Relaxed point defects in Sr3Ba3Sc2Ir2O12 (R32)

Each is one defect in a periodic cell, named by the atoms that it adds and removes. Nearby atoms may have rearranged, and its site needn't be the most stable one. Unless it was free, the lattice is the bulk crystal's, which may come from another functional.

Sc in place of one O atom (Ba9Ir6O35Sc7Sr9, charge +1, atomic moments summing to 1.5 μB), loosely relaxed in r2SCAN:
66
Lattice="4.9782 -8.6225 0 -4.9782 -8.6225 0 0 0 -11.2559" pbc="T T T"
Sc 4.741 -8.615 -11.182
Sr 3.129 -5.467 -11.223
Sr -1.808 -3.152 -11.225
O -3.179 -9.002 -10.954
O 0.699 -12.957 -10.917
Sr -0.731 -8.831 -10.905
O -1.478 -11.44 -10.797
O 1.09 -10.356 -10.806
Ir -0.053 -5.823 -10.295
O -0.713 -15.748 -9.729
O 3.98 -9.954 -9.748
Sc 0.043 -11.613 -9.351
Ba -3.185 -6.157 -9.378
Ba 1.293 -2.831 -9.413
Ba 1.916 -8.287 -9.216
O 1.526 -5.54 -8.971
O -1.014 -4.482 -8.967
O -0.678 -7.291 -8.894
Ir 0.014 -0.025 -8.404
O 0.869 -12.854 -7.897
O -1.583 -11.675 -7.922
O 0.627 -10.127 -7.943
Sr -1.356 -14.357 -7.464
Sr 3.146 -11.228 -7.478
Sc -0.048 -5.735 -7.493
Sr -1.855 -8.944 -7.406
O -4.012 -7.418 -7.054
O 3.379 -8.278 -7.007
O 0.549 -1.47 -7.04
Ir -0.03 -11.53 -6.567
O -0.975 -7.053 -6.062
O 1.549 -5.871 -6.068
O -0.714 -4.275 -6.052
Ba 1.292 -8.627 -5.662
Ba 1.804 -14.063 -5.634
Ba 1.79 -3.18 -5.588
Sc 4.912 -8.62 -5.548
O -0.971 -10.184 -5.269
O -0.699 -12.959 -5.169
O 1.56 -11.351 -5.204
Ir -0.039 -5.743 -4.695
O 3.341 -8.948 -4.254
O 0.55 -15.753 -4.141
O -3.946 -9.791 -4.086
Sr -1.772 -8.339 -3.975
Sc -0.053 -11.422 -3.79
Sr 3.089 -6.049 -3.792
Sr -1.332 -2.805 -3.775
O 0.678 -7.157 -3.375
O -1.588 -5.695 -3.294
O 0.854 -4.473 -3.321
Ir -4.783 -8.519 -2.668
O 1.586 -11.561 -2.369
O -1.026 -12.692 -2.34
O -0.694 -9.961 -2.285
Ba 1.115 -14.082 -2.083
Ba 1.893 -8.923 -1.969
Sc 0.001 -5.808 -1.891
Ba -3.183 -11.169 -1.786
O 3.995 -7.253 -1.446
O -0.632 -1.418 -1.422
Sc -2.792 -7.815 -1.159
Ir 0.021 -11.475 -0.955
O -1.588 -6.281 -0.454
O 0.987 -7.042 -0.357
O 0.512 -4.377 -0.398

Sc in place of one O atom (Ba9Ir6O35Sc7Sr9, charge +3), loosely relaxed in r2SCAN:
66
Lattice="4.9782 -8.6225 0 -4.9782 -8.6225 0 0 0 -11.2559" pbc="T T T"
Sr 3.097 -5.443 -11.255
Sr 3.134 -11.746 -11.238
Sc 4.619 -8.601 -11.219
O 0.677 -12.911 -11.027
O -1.535 -11.394 -10.77
O 1.068 -10.334 -10.784
Sr -0.728 -8.828 -10.611
O -3.396 -8.732 -10.528
Ir -0.103 -5.851 -10.316
O 3.952 -9.936 -9.755
O -0.739 -15.729 -9.749
Sc 0.023 -11.604 -9.366
Ba -3.178 -6.091 -9.427
Ba 1.266 -2.874 -9.403
Ba 1.913 -8.243 -9.193
O 1.487 -5.525 -9.035
O -1.041 -4.479 -8.995
O -0.698 -7.23 -8.822
Ir -4.936 -8.625 -8.479
O 0.556 -10.091 -7.964
O 0.875 -12.816 -7.922
O -1.578 -11.711 -7.915
Sr -1.322 -14.329 -7.491
Sr 3.162 -11.241 -7.503
Sc -0.038 -5.721 -7.491
Sr -1.83 -8.951 -7.365
O 3.556 -8.474 -7.147
O -4.016 -7.386 -7.127
O 0.688 -1.417 -7.119
Ir -0.016 -11.521 -6.581
O -0.951 -7.052 -6.069
O 1.602 -5.93 -6.109
O -0.647 -4.246 -6.06
Ba 1.349 -8.632 -5.707
Ba -3.113 -5.44 -5.686
Ba 1.824 -3.2 -5.601
Sc -4.952 -8.632 -5.54
O 1.612 -11.364 -5.255
O -0.627 -13.022 -5.212
O -0.907 -10.184 -5.175
Ir 0.007 -5.752 -4.722
O 3.414 -8.817 -4.278
O 0.739 -15.82 -4.124
O -3.947 -9.84 -4.069
Sr -1.78 -8.245 -4.004
Sc 0.001 -11.551 -3.885
Sr 3.107 -6.079 -3.799
Sr -1.342 -2.804 -3.791
O 0.625 -7.223 -3.416
O -1.542 -5.567 -3.345
O 0.954 -4.573 -3.335
Ir -4.715 -8.54 -2.635
O -1.029 -12.628 -2.371
O 1.494 -11.492 -2.396
Ba 1.194 -14.107 -2.071
Ba 1.834 -8.909 -1.971
Sc -0.03 -5.875 -1.908
Ba -3.268 -11.317 -1.837
O -1.156 -9.541 -1.746
O 4.053 -7.228 -1.466
O -0.678 -1.415 -1.448
Sc -2.626 -8.278 -1.107
Ir -0.069 -11.38 -0.939
O -1.664 -6.53 -0.529
O 0.419 -4.428 -0.44
O 0.984 -7.066 -0.338

Sc in place of one O atom (Ba9Ir6O35Sc7Sr9, charge -1), loosely relaxed in r2SCAN:
66
Lattice="4.9782 -8.6225 0 -4.9782 -8.6225 0 0 0 -11.2559" pbc="T T T"
Sc 4.837 -8.576 -11.189
Sr 3.128 -5.48 -11.223
Sr -1.793 -3.146 -11.239
O -3.07 -9.096 -11.137
O 0.715 -12.935 -10.899
Sr -0.707 -8.794 -10.926
O -1.461 -11.477 -10.807
O 1.094 -10.351 -10.82
Ir -0.021 -5.798 -10.267
O 3.967 -9.947 -9.783
O -0.715 -15.732 -9.727
Sc 0.056 -11.603 -9.359
Ba -3.194 -6.196 -9.406
Ba 1.298 -2.751 -9.445
Ba 1.976 -8.288 -9.161
O -1 -4.463 -8.954
O -0.651 -7.284 -8.878
O 1.547 -5.523 -8.931
Ir -4.928 -8.661 -8.45
O 0.864 -12.868 -7.912
O -1.581 -11.609 -7.938
O 0.701 -10.149 -7.924
Sr -1.373 -14.331 -7.461
Sr 3.148 -11.251 -7.49
Sc -0.053 -5.729 -7.481
Sr -1.9 -8.93 -7.413
O -3.954 -7.466 -7.07
O 0.487 -1.491 -7.047
O 3.266 -8.002 -6.789
Ir -0.03 -11.54 -6.58
O -0.982 -7.06 -6.045
O 1.496 -5.809 -6.04
O -0.765 -4.286 -6.03
Ba 1.779 -14.106 -5.632
Ba 1.254 -8.644 -5.597
Sc 4.829 -8.598 -5.603
Ba 1.763 -3.154 -5.591
O -0.984 -10.224 -5.275
O -0.743 -12.975 -5.214
O 1.564 -11.399 -5.219
Ir -0.072 -5.742 -4.673
O 0.442 -15.732 -4.177
O 3.314 -9.091 -4.234
O -3.93 -9.773 -4.104
Sr -1.782 -8.386 -3.934
Sc -0.023 -11.48 -3.798
Sr 3.075 -6.057 -3.833
Sr -1.334 -2.841 -3.762
O 0.725 -7.135 -3.366
O -1.624 -5.77 -3.253
O 0.802 -4.453 -3.31
Ir -4.814 -8.517 -2.701
O -0.616 -10.041 -2.389
O -1.035 -12.718 -2.342
O 1.628 -11.587 -2.344
Ba 1.056 -14.131 -2.053
Ba 1.914 -8.935 -1.941
Sc -0.006 -5.825 -1.871
Ba -3.154 -11.128 -1.796
O 3.939 -7.257 -1.475
O -0.605 -1.419 -1.419
Sc -2.75 -7.717 -1.171
Ir 0.037 -11.488 -0.968
O -1.556 -6.209 -0.402
O 0.53 -4.364 -0.392
O 1.019 -7.022 -0.324

Sc in place of one O atom (Ba9Ir6O35Sc7Sr9, charge -3), loosely relaxed in r2SCAN:
66
Lattice="4.9782 -8.6225 0 -4.9782 -8.6225 0 0 0 -11.2559" pbc="T T T"
Sc 4.825 -8.563 -11.202
Sr 3.135 -5.484 -11.234
Sr -1.803 -3.178 -11.249
O -3.102 -9.108 -11.118
O 0.698 -12.909 -10.88
O 1.09 -10.337 -10.859
Sr -0.733 -8.77 -10.933
O -1.5 -11.537 -10.839
Ir 0.001 -5.749 -10.255
O 3.949 -9.946 -9.789
O -0.743 -15.738 -9.713
Ba 1.306 -2.735 -9.463
Sc 0.024 -11.545 -9.367
Ba -3.203 -6.193 -9.43
Ba 1.951 -8.281 -9.165
O -0.995 -4.418 -8.955
O -0.639 -7.266 -8.878
O 1.572 -5.509 -8.898
Ir -4.943 -8.668 -8.454
O 0.875 -12.852 -7.922
O -1.582 -11.632 -7.915
O 0.787 -10.165 -7.871
Sr -1.364 -14.323 -7.473
Sr 3.153 -11.255 -7.501
Sc -0.052 -5.722 -7.491
Sr -1.88 -8.926 -7.409
O -3.956 -7.474 -7.08
O 0.494 -1.496 -7.054
O 3.275 -7.966 -6.747
Ir -0.009 -11.552 -6.571
O 1.512 -5.812 -6.053
O -0.971 -7.06 -6.044
O -0.756 -4.267 -6.035
Ba 1.785 -14.113 -5.634
Ba 1.263 -8.649 -5.59
Sc 4.837 -8.606 -5.602
Ba 1.773 -3.155 -5.591
O -0.968 -10.243 -5.266
O -0.763 -13.003 -5.238
O 1.586 -11.411 -5.218
Ir -0.052 -5.721 -4.689
O 0.451 -15.751 -4.184
O 3.319 -9.133 -4.244
O -3.905 -9.778 -4.101
Sr -1.728 -8.38 -3.901
Sc 0.001 -11.543 -3.793
Sr 3.076 -6.051 -3.818
Sr -1.334 -2.876 -3.74
O 0.76 -7.127 -3.414
O -1.612 -5.657 -3.302
O 0.836 -4.459 -3.332
Ir -4.816 -8.534 -2.705
O -0.653 -10.124 -2.43
O -1.058 -12.768 -2.309
O 1.636 -11.57 -2.318
Ba 1.079 -14.153 -2.032
Ba 1.851 -8.921 -1.94
Ba -3.168 -11.158 -1.808
Sc -0.09 -5.912 -1.837
O 3.913 -7.279 -1.497
O -0.617 -1.424 -1.424
Sc -2.735 -7.742 -1.167
Ir 0.016 -11.503 -0.971
O 0.525 -4.355 -0.418
O 1.07 -6.988 -0.273
O -1.654 -6.021 -0.346

Sc in place of one O atom (Ba9Ir6O35Sc7Sr9, charge +2, atomic moments summing to 0.8 μB), loosely relaxed in r2SCAN:
66
Lattice="4.9782 -8.6225 0 -4.9782 -8.6225 0 0 0 -11.2559" pbc="T T T"
Sr 3.157 -11.746 -11.217
Sc 4.757 -8.618 -11.201
Sr 3.117 -5.47 -11.226
O 0.691 -12.931 -11.005
O -3.191 -8.87 -10.924
O -1.512 -11.441 -10.765
O 1.081 -10.357 -10.779
Sr -0.722 -8.829 -10.654
Ir -0.088 -5.842 -10.305
O -0.689 -15.745 -9.757
O 3.993 -9.943 -9.765
Sc 0.03 -11.62 -9.358
Ba -3.181 -6.157 -9.423
Ba 1.279 -2.84 -9.399
Ba 1.955 -8.275 -9.191
O 1.501 -5.53 -9.009
O -1.038 -4.478 -8.981
O -0.691 -7.245 -8.833
Ir -4.944 -8.641 -8.415
O 0.559 -10.104 -7.962
O 0.859 -12.846 -7.919
O -1.589 -11.697 -7.91
Sr -1.342 -14.369 -7.466
Sr 3.163 -11.214 -7.481
Sc -0.042 -5.72 -7.492
Sr -1.87 -8.959 -7.397
O -4.019 -7.403 -7.059
O 3.392 -8.35 -7.003
O 0.587 -1.452 -7.043
Ir -0.029 -11.529 -6.58
O -0.966 -7.043 -6.082
O 1.571 -5.893 -6.079
O -0.682 -4.254 -6.052
Ba 1.837 -14.046 -5.676
Ba 1.307 -8.623 -5.658
Sc 4.921 -8.618 -5.552
Ba 1.802 -3.196 -5.591
O -0.649 -13.003 -5.191
O 1.588 -11.358 -5.238
O -0.947 -10.193 -5.212
Ir -0.023 -5.744 -4.707
O 3.366 -8.851 -4.198
O 0.665 -15.786 -4.142
O -3.966 -9.827 -4.092
Sr -1.835 -8.251 -4.116
Sc -0.025 -11.517 -3.868
Sr 3.1 -6.077 -3.795
Sr -1.345 -2.78 -3.775
O 0.632 -7.193 -3.387
O -1.574 -5.633 -3.325
O 0.896 -4.528 -3.326
Ir -4.724 -8.529 -2.661
O -1.03 -12.634 -2.37
O 1.498 -11.488 -2.402
Ba 1.17 -14.107 -2.055
O -1.044 -9.582 -1.875
Ba 1.865 -8.897 -1.93
Sc -0.023 -5.848 -1.896
Ba -3.247 -11.271 -1.802
O 4.077 -7.235 -1.439
O -0.644 -1.413 -1.439
Sc -2.495 -8.208 -1.323
Ir -0.045 -11.407 -0.937
O -1.627 -6.453 -0.522
O 0.453 -4.409 -0.414
O 0.991 -7.051 -0.332

Sc in place of one O atom (Ba9Ir6O35Sc7Sr9, charge -2, atomic moments summing to 0.6 μB), loosely relaxed in r2SCAN:
66
Lattice="4.9782 -8.6225 0 -4.9782 -8.6225 0 0 0 -11.2559" pbc="T T T"
Sc 4.833 -8.565 -11.199
Sr 3.134 -5.482 -11.228
Sr -1.798 -3.168 -11.244
O -3.084 -9.092 -11.131
O 0.704 -12.921 -10.888
Sr -0.719 -8.783 -10.93
O -1.482 -11.508 -10.824
O 1.093 -10.343 -10.84
Ir -0.014 -5.773 -10.261
O 3.96 -9.943 -9.79
O -0.731 -15.738 -9.719
Ba 1.3 -2.744 -9.458
Sc 0.042 -11.575 -9.363
Ba -3.204 -6.196 -9.426
Ba 1.966 -8.284 -9.161
O -0.996 -4.437 -8.954
O -0.647 -7.272 -8.879
O 1.557 -5.519 -8.916
Ir -4.935 -8.666 -8.451
O 0.871 -12.859 -7.916
O -1.581 -11.617 -7.929
O 0.749 -10.157 -7.893
Sr -1.37 -14.322 -7.469
Sr 3.149 -11.254 -7.495
Sc -0.054 -5.726 -7.484
Sr -1.89 -8.926 -7.41
O -3.952 -7.471 -7.076
O 0.493 -1.496 -7.051
O 3.272 -7.973 -6.759
Ir -0.02 -11.546 -6.575
O -0.977 -7.062 -6.044
O 1.502 -5.807 -6.049
O -0.762 -4.277 -6.031
Ba 1.78 -14.108 -5.631
Ba 1.261 -8.648 -5.591
Sc 4.832 -8.602 -5.604
Ba 1.768 -3.156 -5.588
O -0.975 -10.235 -5.268
O -0.756 -12.99 -5.229
O 1.573 -11.406 -5.218
Ir -0.063 -5.734 -4.681
O 0.446 -15.743 -4.183
O 3.32 -9.122 -4.239
O -3.91 -9.774 -4.101
Sr -1.749 -8.385 -3.909
Sc -0.011 -11.517 -3.795
Sr 3.075 -6.054 -3.83
Sr -1.337 -2.865 -3.751
O 0.745 -7.134 -3.392
O -1.62 -5.719 -3.28
O 0.815 -4.463 -3.313
Ir -4.814 -8.526 -2.705
O -0.632 -10.087 -2.414
O -1.051 -12.745 -2.324
O 1.632 -11.579 -2.329
Ba 1.064 -14.145 -2.041
Ba 1.882 -8.931 -1.938
Sc -0.047 -5.872 -1.852
Ba -3.161 -11.139 -1.801
O 3.922 -7.27 -1.489
O -0.609 -1.421 -1.422
Sc -2.735 -7.726 -1.176
Ir 0.027 -11.496 -0.969
O -1.611 -6.08 -0.376
O 0.535 -4.362 -0.403
O 1.041 -7.007 -0.297

Sc in place of one Ba atom (Ba8Ir6O36Sc7Sr9, charge +1), relaxed in r2SCAN:
66
Lattice="4.9782 -8.6225 0 -4.9782 -8.6225 0 0 0 -11.2559" pbc="T T T"
O 0.623 -12.911 -10.837
O -1.55 -11.306 -10.834
O 0.906 -10.226 -10.834
Ir -0.013 -5.755 -10.316
O -0.723 -15.773 -9.802
O 4.008 -9.951 -9.812
O -3.466 -8.761 -9.795
Sc 0.024 -11.471 -9.363
Ba 1.798 -8.29 -9.379
Ba -3.162 -6.06 -9.373
Ba 1.304 -2.879 -9.368
O -0.706 -7.233 -8.975
O -0.956 -4.476 -8.95
O 1.579 -5.569 -8.896
Ir 4.914 -8.628 -8.445
O 1.02 -12.645 -7.888
O -1.503 -11.744 -7.876
O 0.632 -9.94 -7.821
Sr -1.327 -14.356 -7.51
Sr 3.17 -11.232 -7.536
Sr -1.735 -8.925 -7.461
Sc -0.027 -5.838 -7.512
O -4.183 -7.299 -7.093
O 0.663 -1.405 -7.099
O 3.31 -8.584 -6.999
Ir 0.036 -11.393 -6.526
O -1 -7.094 -6.055
O -0.62 -4.328 -6.089
O 1.638 -6.443 -6.013
Ba 1.832 -14.029 -5.623
Sc -4.948 -8.623 -5.633
Sc 1.819 -8.622 -5.633
Ba 1.835 -3.216 -5.639
O 1.637 -10.8 -5.252
O -0.621 -12.918 -5.18
O -1.002 -10.15 -5.212
Ir 0.037 -5.852 -4.741
O 3.311 -8.66 -4.266
O 0.664 -15.841 -4.167
O -4.183 -9.947 -4.173
Sc -0.027 -11.406 -3.757
Sr -1.736 -8.318 -3.805
Sr -1.327 -2.891 -3.754
Sr 3.172 -6.011 -3.733
O 0.631 -7.303 -3.442
O -1.503 -5.501 -3.393
O 1.019 -4.599 -3.378
Ir 4.915 -8.617 -2.821
O 1.58 -11.675 -2.37
O -0.957 -12.767 -2.317
O -0.706 -10.012 -2.293
Ba 1.304 -14.36 -1.908
Ba -3.164 -11.184 -1.89
Ba 1.8 -8.955 -1.888
Sc 0.022 -5.774 -1.903
O -3.466 -8.482 -1.472
O 4.009 -7.291 -1.455
O -0.724 -1.473 -1.466
Ir -0.013 -11.49 -0.951
O 0.906 -7.019 -0.432
O -1.551 -5.937 -0.433
O 0.624 -4.334 -0.429
Sr 3.141 -11.8 -0.011
Sr -1.373 -8.623 -0.004
Sc 4.91 -8.623 -0.006
Sr 3.14 -5.443 0

Sc in place of one Sr atom (Ba9Ir6O36Sc7Sr8, charge +1), loosely relaxed in r2SCAN:
66
Lattice="4.9782 -8.6225 0 -4.9782 -8.6225 0 0 0 -11.2559" pbc="T T T"
Sr 3.154 -11.725 -11.242
O -1.534 -10.76 -10.884
O 1.077 -10.275 -10.857
O 0.538 -12.891 -10.828
Ir -0.018 -5.826 -10.325
O -3.314 -8.716 -9.899
O -0.672 -15.765 -9.825
O 4.063 -9.928 -9.816
Sc 0.019 -11.41 -9.388
Ba 1.806 -8.297 -9.381
Ba -3.152 -6.011 -9.353
Ba 1.305 -2.874 -9.416
O 1.583 -5.5 -8.992
O -0.981 -4.477 -8.975
O -0.651 -7.262 -8.944
Ir -4.945 -8.602 -8.473
O 0.935 -12.71 -7.91
O -1.536 -11.657 -7.944
O 0.659 -10.058 -7.888
Sr -1.327 -14.336 -7.525
Sr 3.146 -11.21 -7.505
Sr -1.779 -8.917 -7.502
Sc -0.016 -5.752 -7.515
O 3.481 -8.48 -7.128
O -4.055 -7.334 -7.107
O 0.695 -1.403 -7.13
Ir 0.004 -11.485 -6.543
O -0.948 -7.058 -6.076
O 1.603 -5.922 -6.097
O -0.663 -4.27 -6.078
Ba 1.839 -14.046 -5.611
Sc -4.934 -8.62 -5.633
Ba 1.338 -8.616 -5.639
Ba 1.843 -3.192 -5.647
O -0.662 -12.964 -5.179
O 1.6 -11.314 -5.162
O -0.944 -10.177 -5.178
Ir 0.005 -5.753 -4.716
O -4.06 -9.908 -4.157
O 0.696 -15.837 -4.136
O 3.476 -8.755 -4.142
Sr -1.786 -8.317 -3.761
Sr 3.151 -6.029 -3.756
Sc -0.019 -11.485 -3.743
Sr -1.332 -2.904 -3.734
O 0.659 -7.183 -3.375
O -1.535 -5.578 -3.315
O 0.941 -4.534 -3.348
Ir -4.949 -8.637 -2.795
O -0.979 -12.76 -2.284
O 1.581 -11.727 -2.271
O -0.671 -9.964 -2.294
Ba 1.31 -14.361 -1.853
Ba -3.164 -11.233 -1.908
Ba 1.806 -8.936 -1.877
Sc 0.021 -5.833 -1.87
O 4.066 -7.306 -1.451
O -3.323 -8.526 -1.376
O -0.678 -1.471 -1.442
Ir -0.019 -11.412 -0.935
O 1.099 -6.947 -0.402
O -1.527 -6.515 -0.374
O 0.511 -4.343 -0.438
Sc -1.849 -8.632 -0.021
Sc 4.902 -8.619 -0.006
Sr 3.164 -5.503 -0.021

Ir in place of one O atom (Ba9Ir7O35Sc6Sr9, charge +1, atomic moments summing to 1.9 μB), loosely relaxed in r2SCAN:
66
Lattice="4.9782 -8.6225 0 -4.9782 -8.6225 0 0 0 -11.2559" pbc="T T T"
Sr -1.34 -8.636 -11.229
Sr -1.824 -3.178 -11.18
O 0.615 -12.963 -10.816
O -1.551 -11.346 -10.808
O 0.931 -10.293 -10.801
Ir 0.006 -5.733 -10.272
O -0.626 -15.766 -9.904
O 4.071 -9.91 -9.852
O -3.336 -8.8 -9.841
Ba 1.873 -8.302 -9.405
Ba -3.119 -6.041 -9.362
Ba 1.323 -2.875 -9.366
Sc 0.019 -11.515 -9.343
O -0.628 -7.204 -8.895
O 1.62 -5.562 -8.924
O -0.94 -4.391 -8.926
Ir -4.948 -8.585 -8.521
O 0.964 -12.726 -7.854
O 0.653 -10.063 -7.94
O -1.506 -11.666 -7.821
Sr -1.872 -8.897 -7.551
Sr -1.326 -14.334 -7.497
Sc -0.028 -5.664 -7.505
Sr 3.196 -11.151 -7.413
O 3.457 -8.34 -7.175
O -4.015 -7.313 -7.155
O 0.698 -1.397 -7.161
Ir 0.057 -11.428 -6.508
O -1.042 -6.968 -6.075
O 1.592 -5.815 -6.053
O -0.68 -4.262 -5.998
Ba 1.081 -8.416 -5.936
Sc -4.893 -8.608 -5.755
Ba 1.801 -14.036 -5.595
Ba -3.132 -11.767 -5.589
O -0.911 -10.137 -5.174
O -0.612 -12.884 -5.134
O 1.723 -11.125 -5.117
Ir -0.009 -5.773 -4.68
Ir 3.031 -9.535 -4.348
O 0.461 -15.825 -4.17
O -3.891 -9.753 -4.16
Sc 0.022 -11.448 -3.692
Sr -1.789 -8.349 -3.702
Sr 3.108 -6.007 -3.748
Sr -1.241 -3.339 -3.449
O 0.662 -7.213 -3.342
O -1.567 -5.769 -3.299
O 0.953 -4.559 -3.293
Ir 4.811 -8.704 -2.936
O -0.959 -12.82 -2.284
O 1.596 -11.766 -2.252
O -0.675 -10.049 -2.254
Ba 1.262 -14.431 -1.825
Ba -3.117 -11.178 -1.847
Sc 0.028 -5.837 -1.825
Ba 1.749 -8.985 -1.734
O -3.366 -8.456 -1.46
O 3.964 -7.414 -1.546
O -0.64 -1.511 -1.459
Ir -0.009 -11.545 -0.909
O -1.542 -5.92 -0.38
O 0.625 -4.332 -0.406
O 0.917 -7.018 -0.343
Sr -1.829 -14.074 -0.006
Sc -4.943 -8.643 -0.049

Ir in place of one O atom (Ba9Ir7O35Sc6Sr9, charge -1), loosely relaxed in r2SCAN:
66
Lattice="4.9782 -8.6225 0 -4.9782 -8.6225 0 0 0 -11.2559" pbc="T T T"
Sc -0.015 -17.193 -11.228
O 0.641 -12.941 -10.915
Sr -1.049 -8.822 -10.884
O -1.516 -11.395 -10.846
O 1.03 -10.32 -10.847
Ir -0.013 -5.781 -10.311
O -0.682 -15.76 -9.762
O 4.026 -9.962 -9.771
O -3.327 -8.887 -9.647
Ba -3.141 -6.14 -9.488
Sc 0.037 -11.583 -9.389
Ba 1.899 -8.312 -9.361
Ba 1.299 -2.893 -9.393
O 1.604 -5.583 -8.962
O -0.972 -4.457 -8.961
O -0.628 -7.244 -8.897
Ir -0.007 -0.027 -8.412
O 0.635 -10.106 -7.962
O 0.92 -12.821 -7.938
O -1.549 -11.71 -7.934
Sr -1.31 -14.391 -7.506
Sr 3.167 -11.21 -7.512
Sr -1.879 -8.912 -7.456
Sc 0 -5.737 -7.52
O 3.396 -8.433 -7.09
O -4.052 -7.391 -7.077
O 0.606 -1.455 -7.066
Ir 0.007 -11.526 -6.589
O -0.948 -7.024 -6.082
O 1.62 -5.915 -6.092
O -0.642 -4.239 -6.09
Ba 1.286 -8.62 -5.668
Ba -3.131 -5.441 -5.676
Ba -3.13 -11.811 -5.608
Sc 4.939 -8.623 -5.576
O -0.941 -10.192 -5.265
O -0.649 -12.983 -5.21
O 1.617 -11.337 -5.234
Ir 0.014 -5.704 -4.729
O 0.555 -15.78 -4.195
O 3.361 -8.835 -4.204
O -4.029 -9.857 -4.145
Sc -0.002 -11.452 -3.804
Sr -1.758 -8.302 -3.822
Sr 3.116 -6.052 -3.776
Sr -1.297 -2.812 -3.762
O 0.644 -7.147 -3.383
O -1.535 -5.456 -3.401
O 0.932 -4.473 -3.345
Ir -4.931 -8.587 -2.752
O -1.03 -12.711 -2.364
O 1.629 -11.542 -2.354
O -0.608 -10.025 -2.398
Ba 1.186 -14.11 -2.125
Ba 1.859 -8.909 -1.901
Sc -0.044 -5.785 -1.896
Ba -3.13 -11.107 -1.841
O 3.961 -7.274 -1.452
O -0.641 -1.439 -1.388
Ir -2.908 -7.824 -1.249
Ir 0.015 -11.472 -0.99
O 0.937 -7.029 -0.388
O -1.582 -6.001 -0.442
O 0.587 -4.353 -0.427
Sr 3.14 -5.466 -0.021
Sr -1.796 -3.151 -0.008

Ir in place of one O atom (Ba9Ir7O35Sc6Sr9, charge -3), loosely relaxed in r2SCAN:
66
Lattice="4.9782 -8.6225 0 -4.9782 -8.6225 0 0 0 -11.2559" pbc="T T T"
Sr 3.145 -11.652 -11.248
O 0.604 -12.944 -10.898
O -1.517 -11.417 -10.879
O 1.021 -10.31 -10.889
Sr -1.108 -8.848 -10.762
Ir 0.038 -5.659 -10.281
O -0.642 -15.74 -9.768
O 4.039 -9.92 -9.76
O -3.309 -8.855 -9.594
Ba -3.082 -6.117 -9.552
Sc 0.026 -11.548 -9.411
Ba 1.892 -8.29 -9.392
Ba 1.318 -2.858 -9.415
O -0.642 -7.155 -8.882
O 1.645 -5.619 -8.92
O -0.911 -4.378 -8.908
Ir 4.976 -8.618 -8.408
O 0.929 -12.839 -7.961
O 0.729 -10.144 -7.952
O -1.553 -11.703 -7.945
Sr -1.29 -14.396 -7.508
Sr 3.173 -11.183 -7.49
Sc 0.013 -5.711 -7.495
Sr -1.909 -8.893 -7.436
O 3.379 -8.38 -7.126
O -4.051 -7.374 -7.066
O 0.593 -1.442 -7.063
Ir 0.014 -11.552 -6.611
O -0.969 -7.011 -6.096
O 1.624 -5.902 -6.079
O -0.662 -4.226 -6.064
Ba 1.243 -8.621 -5.737
Sc 4.886 -8.629 -5.555
Ba -3.15 -5.464 -5.641
Ba 1.83 -3.186 -5.601
O -0.693 -13.011 -5.256
O 1.615 -11.378 -5.261
O -0.948 -10.227 -5.291
Ir 0.007 -5.709 -4.723
O 3.234 -8.92 -4.354
O 0.451 -15.768 -4.186
O -4.133 -9.899 -4.152
Sc 0.028 -11.543 -3.828
Sr -1.661 -8.302 -3.805
Sr 3.11 -6.082 -3.749
Sr -1.318 -2.82 -3.748
O 0.66 -7.152 -3.411
O -1.554 -5.489 -3.42
O 0.902 -4.502 -3.335
Ir 4.899 -8.612 -2.757
O -0.584 -10.133 -2.495
O -0.97 -12.806 -2.366
O 1.627 -11.621 -2.374
Ba 1.296 -14.277 -1.98
Ba -3.116 -11.157 -1.887
Ba 1.782 -8.903 -1.92
Sc -0.12 -5.827 -1.805
O 3.923 -7.3 -1.414
O -0.702 -1.459 -1.401
Ir -2.834 -8.175 -1.344
Ir 0.02 -11.514 -1.019
O -1.521 -5.353 -0.364
O 0.811 -4.334 -0.371
O 0.984 -6.956 -0.342
Sc 0.008 -17.19 -0.014
Sr -1.822 -14.071 -0.022

Ir in place of one O atom (Ba9Ir7O35Sc6Sr9, charge -2, atomic moments summing to 0.7 μB), loosely relaxed in r2SCAN:
66
Lattice="4.9782 -8.6225 0 -4.9782 -8.6225 0 0 0 -11.2559" pbc="T T T"
Sc 4.946 -8.583 -11.253
O 0.614 -12.95 -10.898
O -1.5 -11.393 -10.856
O 1.021 -10.315 -10.866
Sr -1.062 -8.821 -10.812
Ir 0.033 -5.681 -10.291
O -0.65 -15.747 -9.77
O 4.036 -9.934 -9.765
O -3.294 -8.862 -9.593
Ba -3.096 -6.128 -9.532
Sc 0.037 -11.575 -9.398
Ba 1.9 -8.29 -9.385
Ba 1.318 -2.86 -9.41
O -0.642 -7.169 -8.894
O 1.641 -5.615 -8.926
O -0.912 -4.39 -8.922
Ir 0.001 -0.004 -8.411
O 0.674 -10.117 -7.969
O 0.927 -12.832 -7.95
O -1.551 -11.686 -7.945
Sr -1.295 -14.396 -7.503
Sr 3.173 -11.19 -7.498
Sc 0.014 -5.714 -7.501
Sr -1.902 -8.891 -7.436
O 3.383 -8.4 -7.12
O -4.047 -7.381 -7.069
O 0.594 -1.444 -7.066
Ir 0.007 -11.534 -6.606
O -0.962 -7.017 -6.088
O 1.621 -5.902 -6.076
O -0.659 -4.234 -6.068
Ba 1.257 -8.619 -5.716
Sc 4.899 -8.626 -5.571
Ba -3.15 -5.454 -5.642
Ba 1.832 -3.182 -5.609
O 1.61 -11.361 -5.253
O -0.947 -10.213 -5.28
O -0.68 -12.993 -5.245
Ir 0.004 -5.714 -4.72
O 3.265 -8.895 -4.3
O 0.471 -15.767 -4.192
O -4.104 -9.879 -4.162
Sc 0.02 -11.518 -3.816
Sr -1.701 -8.305 -3.823
Sr 3.122 -6.068 -3.758
Sr -1.319 -2.821 -3.755
O 0.638 -7.152 -3.385
O -1.55 -5.514 -3.402
O 0.903 -4.486 -3.339
Ir 4.915 -8.607 -2.782
O -0.583 -10.092 -2.455
O -0.97 -12.788 -2.362
O 1.622 -11.618 -2.372
Ba 1.278 -14.253 -1.989
Ba -3.107 -11.153 -1.885
Ba 1.812 -8.914 -1.917
Sc -0.058 -5.76 -1.841
O 3.92 -7.301 -1.431
O -0.7 -1.465 -1.421
Ir -2.919 -8.174 -1.303
Ir 0.024 -11.505 -1.006
O 0.913 -6.998 -0.374
O -1.516 -5.461 -0.395
O 0.798 -4.342 -0.386
Sr -1.818 -14.078 -0.02
Sr 3.156 -11.697 -0.004
